Relaxed structures from a DFT study of CO adsorbed on Si-terminated CoSi2(111)

They can include metastable forms and reference structures, such as a clean host or a free molecule. Learned potentials proposed many of the starting structures, and made any amorphous part.

A slab (CCo36OSi72), relaxed in rev-vdW-DF2 with the first 54 atoms held:
110
Lattice="11.3475 0 0 -5.6737 9.8272 0 0 0 27.5" pbc="T T F"
Si 0 2.184 6
Si 3.783 2.184 6
Si 7.565 2.184 6
Si -1.891 5.46 6
Si 1.891 5.46 6
Si 5.674 5.46 6
Si -3.782 8.735 6
Si 0 8.735 6
Si 3.783 8.735 6
Co 1.891 1.092 6.772
Co 5.674 1.092 6.772
Co 9.456 1.092 6.772
Co 0 4.368 6.772
Co 3.783 4.368 6.772
Co 7.565 4.368 6.772
Co -1.891 7.643 6.772
Co 1.891 7.643 6.772
Co 5.674 7.643 6.772
Si 0 0 7.544
Si 3.783 0 7.544
Si 7.565 0 7.544
Si -1.891 3.276 7.544
Si 1.891 3.276 7.544
Si 5.674 3.276 7.544
Si -3.783 6.552 7.544
Si 0 6.552 7.544
Si 3.783 6.552 7.544
Si 1.891 1.092 9.088
Si 5.674 1.092 9.088
Si 9.456 1.092 9.088
Si 0 4.368 9.088
Si 3.783 4.368 9.088
Si 7.565 4.368 9.088
Si -1.891 7.643 9.088
Si 1.891 7.643 9.088
Si 5.674 7.643 9.088
Co 0 0 9.861
Co 3.783 0 9.861
Co 7.565 0 9.861
Co -1.891 3.276 9.861
Co 1.891 3.276 9.861
Co 5.674 3.276 9.861
Co -3.783 6.552 9.861
Co 0 6.552 9.861
Co 3.783 6.552 9.861
Si 0 2.184 10.633
Si 3.783 2.184 10.633
Si 7.565 2.184 10.633
Si -1.891 5.46 10.633
Si 1.891 5.46 10.633
Si 5.674 5.46 10.633
Si -3.782 8.735 10.633
Si 0 8.735 10.633
Si 3.783 8.735 10.633
Si 3.811 0.004 12.197
Si -1.863 3.261 12.185
Si 1.921 3.263 12.187
Si 5.701 3.26 12.187
Si 0.043 6.527 12.198
Si 3.809 6.533 12.187
Si 7.576 6.526 12.197
Si -5.645 9.811 12.185
Si 1.918 9.811 12.185
Co 0.027 2.169 12.925
Co 7.591 2.169 12.925
Co -1.865 5.444 12.929
Co -3.756 8.72 12.928
Co 0.026 8.721 12.929
Co 3.809 8.72 12.925
Co 3.808 2.197 12.965
Co 1.937 5.433 12.966
Co 5.675 5.432 12.965
Si 1.912 1.081 13.709
Si 5.696 1.082 13.71
Si 9.477 1.08 13.696
Si 0.021 4.353 13.711
Si 7.585 4.353 13.71
Si -1.87 7.631 13.704
Si 1.915 7.633 13.711
Si 5.694 7.632 13.709
Si 3.802 4.356 13.8
Si -0.003 2.162 15.223
Si 7.603 2.162 15.222
Si -1.873 5.447 15.243
Si -3.767 8.727 15.241
Si 0.021 8.727 15.243
Si 3.8 8.75 15.223
Si 3.8 2.193 15.284
Si 1.925 5.441 15.284
Si 5.675 5.441 15.283
Co 1.91 1.084 16.011
Co 5.688 1.083 16.012
Co 9.472 1.084 16.006
Co 0.019 4.36 16.014
Co 7.58 4.361 16.012
Co -1.875 7.635 16.008
Co 1.907 7.632 16.014
Co 5.691 7.633 16.011
Co 3.798 4.36 16.339
Si 1.803 3.208 16.694
Si 5.788 3.21 16.694
Si -1.88 3.267 16.697
Si -3.759 6.552 16.683
Si -0.001 6.552 16.688
Si 3.797 6.664 16.694
Si -5.663 9.822 16.694
Si -1.88 9.808 16.683
Si 1.905 9.823 16.697
C 3.797 4.367 18.091
O 3.802 4.369 19.253

A slab (CCo36OSi72), relaxed in rev-vdW-DF2 with the first 54 atoms held:
110
Lattice="11.3475 0 0 -5.6737 9.8272 0 0 0 27.5" pbc="T T F"
Si 0 2.184 6
Si 3.783 2.184 6
Si 7.565 2.184 6
Si -1.891 5.46 6
Si 1.891 5.46 6
Si 5.674 5.46 6
Si -3.782 8.735 6
Si 0 8.735 6
Si 3.783 8.735 6
Co 1.891 1.092 6.772
Co 5.674 1.092 6.772
Co 9.456 1.092 6.772
Co 0 4.368 6.772
Co 3.783 4.368 6.772
Co 7.565 4.368 6.772
Co -1.891 7.643 6.772
Co 1.891 7.643 6.772
Co 5.674 7.643 6.772
Si 0 0 7.544
Si 3.783 0 7.544
Si 7.565 0 7.544
Si -1.891 3.276 7.544
Si 1.891 3.276 7.544
Si 5.674 3.276 7.544
Si -3.783 6.552 7.544
Si 0 6.552 7.544
Si 3.783 6.552 7.544
Si 1.891 1.092 9.088
Si 5.674 1.092 9.088
Si 9.456 1.092 9.088
Si 0 4.368 9.088
Si 3.783 4.368 9.088
Si 7.565 4.368 9.088
Si -1.891 7.643 9.088
Si 1.891 7.643 9.088
Si 5.674 7.643 9.088
Co 0 0 9.861
Co 3.783 0 9.861
Co 7.565 0 9.861
Co -1.891 3.276 9.861
Co 1.891 3.276 9.861
Co 5.674 3.276 9.861
Co -3.783 6.552 9.861
Co 0 6.552 9.861
Co 3.783 6.552 9.861
Si 0 2.184 10.633
Si 3.783 2.184 10.633
Si 7.565 2.184 10.633
Si -1.891 5.46 10.633
Si 1.891 5.46 10.633
Si 5.674 5.46 10.633
Si -3.782 8.735 10.633
Si 0 8.735 10.633
Si 3.783 8.735 10.633
Si -1.858 3.256 12.193
Si 1.921 3.256 12.193
Si 5.705 3.258 12.19
Si -3.753 6.536 12.193
Si 0.031 6.534 12.189
Si 3.815 6.536 12.193
Si -5.644 9.811 12.176
Si -1.863 9.81 12.193
Si 1.925 9.809 12.193
Co 0.029 2.167 12.949
Co 3.814 2.17 12.932
Co 7.591 2.169 12.932
Co -1.862 5.444 12.941
Co 1.919 5.444 12.942
Co 5.702 5.44 12.932
Co -3.756 8.72 12.947
Co 0.028 8.718 12.941
Co 3.812 8.719 12.949
Si 1.916 1.079 13.704
Si 5.697 1.079 13.71
Si 9.477 1.08 13.703
Si 0.023 4.357 13.709
Si 3.806 4.354 13.712
Si 7.588 4.354 13.71
Si -1.866 7.629 13.707
Si 1.912 7.629 13.709
Si 5.697 7.628 13.704
Si 3.807 2.173 15.243
Si 7.583 2.174 15.245
Si 5.696 5.444 15.243
Si 0.021 2.189 15.262
Si -1.871 5.446 15.258
Si 1.916 5.446 15.26
Si -3.747 8.715 15.261
Si 0.023 8.725 15.258
Si 3.79 8.716 15.262
Co 1.916 1.085 16
Co 5.694 1.087 16.015
Co 9.47 1.085 15.999
Co 0.02 4.359 16.018
Co 3.81 4.352 16.018
Co 7.579 4.353 16.015
Co -1.87 7.632 16.016
Co 1.909 7.631 16.018
Co 5.693 7.626 15.999
Si -5.656 9.818 16.629
Si -1.884 3.274 16.678
Si 1.915 3.273 16.676
Si 5.689 3.267 16.703
Si -3.767 6.533 16.675
Si 0.015 6.544 16.695
Si 3.797 6.533 16.675
Si -1.868 9.824 16.675
Si 1.897 9.823 16.678
C 5.675 9.82 18.467
O 5.664 9.821 19.621
